Relaxed surfaces of GdAu3O6 (P-3m1)

Miller indices refer to the conventional cell with roughly a = 6.4 Å, c = 4.0 Å. A slab's termination, or an adsorbate's site, needn't be the most stable one. Unless it was free, the lattice is the bulk crystal's, which may come from another functional.

A (0001) slab (18 Au, 6 Gd and 36 O atoms, net moment 42 μB), relaxed in r2SCAN with the first 22 atoms held:
60
Lattice="6.4204 0 0 0 11.1204 0 0 0 27.5022" pbc="T T F"
Gd 0 0 11.731
Gd 3.21 5.56 11.731
O 1.769 1.022 12.83
O 4.651 1.022 12.83
O 3.21 3.517 12.83
O 1.441 6.582 12.83
O 4.98 6.582 12.83
O 0 9.077 12.83
Au 3.21 0 13.751
Au 1.605 2.78 13.751
Au 4.815 2.78 13.751
Au 0 5.56 13.751
Au 1.605 8.34 13.751
Au 4.815 8.34 13.751
O 0 2.043 14.672
O 1.441 4.539 14.672
O 4.98 4.539 14.672
O 3.21 7.603 14.672
O 1.769 10.099 14.672
O 4.651 10.099 14.672
Gd 0 0 15.771
Gd 3.21 5.56 15.771
O 1.826 1.099 8.183
O 4.594 1.099 8.183
Gd 0 10.919 8.432
O 0 8.637 8.811
O 3.21 3.635 8.903
Au 3.21 0.087 9.184
Au 1.648 2.654 9.532
Au 4.772 2.654 9.532
O 1.634 6.361 9.898
O 4.786 6.361 9.898
Au 1.614 8.304 9.994
Au 4.807 8.304 9.994
O 0 1.569 10.091
O 1.609 10.351 10.125
O 4.812 10.351 10.125
Au 0 5.296 10.331
O 1.421 4.038 10.918
O 4.999 4.038 10.918
O 3.21 8.068 11.161
O 0 8.612 16.341
O 1.789 1.522 16.585
O 4.631 1.522 16.585
Au 3.21 0.265 17.171
O 3.21 3.991 17.411
O 1.602 6.329 17.377
O 4.819 6.329 17.377
Au 1.596 8.376 17.508
Au 4.824 8.376 17.508
O 1.576 10.319 17.605
O 4.844 10.319 17.605
Au 1.562 2.906 17.97
Au 4.858 2.906 17.97
Au 0 5.473 18.319
O 0 1.925 18.599
O 3.21 8.043 18.692
Gd 3.21 5.761 19.071
O 1.384 4.461 19.319
O 5.036 4.461 19.319

A (0001) slab (18 Au, 6 Gd and 36 O atoms, net moment 44.2 μB), relaxed in r2SCAN with the first 20 atoms held:
60
Lattice="6.4204 0 0 0 11.1204 0 0 0 26.4025" pbc="T T F"
O 1.769 1.022 11.731
O 4.651 1.022 11.731
O 3.21 3.517 11.731
O 1.441 6.582 11.731
O 4.98 6.582 11.731
O 0 9.077 11.731
Au 3.21 0 12.651
Au 1.605 2.78 12.651
Au 4.815 2.78 12.651
Au 0 5.56 12.651
Au 1.605 8.34 12.651
Au 4.815 8.34 12.651
O 0 2.043 13.572
O 1.441 4.539 13.572
O 4.98 4.539 13.572
O 3.21 7.603 13.572
O 1.769 10.099 13.572
O 4.651 10.099 13.572
Gd 0 0 14.672
Gd 3.21 5.56 14.672
O 1.858 1.296 7.573
O 4.562 1.296 7.573
O 0 8.73 7.822
O 3.21 3.825 8.22
Au 3.21 0.196 8.436
O 1.574 6.457 8.524
O 4.846 6.457 8.524
Au 1.628 2.808 8.778
Au 4.792 2.808 8.777
Au 1.594 8.383 8.875
Au 4.826 8.383 8.875
Au 0 5.468 9.229
O 1.765 10.305 9.367
O 4.655 10.305 9.367
O 0 1.924 9.491
O 1.347 4.287 10.046
O 5.073 4.287 10.046
O 3.21 8.007 9.957
Gd 3.21 5.629 10.157
Gd 0 11.111 10.547
O 4.94 0.57 16.239
O 3.184 3.884 16.344
O 1.698 6.509 16.331
O 1.643 1.034 16.355
O 0.047 9.217 16.357
O 4.992 6.538 16.473
Au 4.821 3.037 17.172
Au 1.683 8.365 17.194
Au 3.242 11.094 17.171
Au 1.603 2.927 17.256
Au 4.848 8.385 17.263
Au 0.151 5.714 17.518
Gd 6.378 0.161 17.973
Gd 3.493 5.519 18.111
O 6.4 2.31 18.221
O 3.246 7.734 18.232
O 1.813 10.106 18.189
O 4.554 10.069 18.274
O 1.482 4.551 18.432
O 5.369 5.384 19.037

A (01-12) slab (18 Au, 6 Gd and 36 O atoms, net moment 42 μB), relaxed in r2SCAN with the first 22 atoms held:
60
Lattice="6.4204 0 0 0 11.8318 0 0 0 26.7734" pbc="T T F"
Au 1.605 3.993 11.488
Au 4.815 3.993 11.488
O 1.769 0.105 11.921
O 4.651 0.105 11.921
O 3.21 5 12.101
Au 3.21 1.38 12.437
Gd 3.21 7.296 12.437
O 3.21 9.592 12.773
O 1.769 2.655 12.954
O 4.651 2.655 12.954
Au 1.605 10.599 13.387
Au 4.815 10.599 13.387
O 1.441 6.711 13.82
O 4.98 6.711 13.82
O 0 11.606 14
Gd 0 2.07 14.336
Au 0 7.986 14.336
O 0 4.366 14.672
O 1.441 9.26 14.853
O 4.98 9.26 14.853
Au 1.605 5.373 15.286
Au 4.815 5.373 15.286
O 2.823 5.154 7.386
Au 2.246 3.44 7.976
O 3.224 8.728 8.776
O 1.713 1.834 8.931
O 1.621 11.177 8.891
O 4.851 11.198 8.921
Au 3.211 0.523 8.994
Gd 3.186 6.415 9.063
O 4.552 1.841 9.32
Au 1.623 9.427 9.761
Au 4.816 9.439 9.778
O 4.951 5.234 9.93
O 1.419 5.239 9.953
Gd 0.01 0.623 10.256
Au 6.399 6.51 10.371
O 1.632 7.647 10.702
O 4.776 7.664 10.726
O 0.016 10.083 10.744
O 0.005 2.966 10.92
O 3.215 6.4 15.853
O 1.566 1.702 16.048
O 3.226 11.114 16.029
O 4.842 1.719 16.071
Au 3.189 2.856 16.402
Gd 3.221 8.743 16.518
O 1.741 4.131 16.843
O 4.629 4.127 16.82
Au 1.606 11.758 16.995
Au 4.833 11.771 17.012
O 1.342 7.525 17.453
Gd 6.396 2.951 17.711
O 4.924 7.532 17.843
Au 0 8.843 17.779
O 1.641 10 17.853
O 4.831 10.02 17.883
O 0.014 0.637 17.998
Au 5.456 5.926 18.797
O 6.033 4.212 19.388
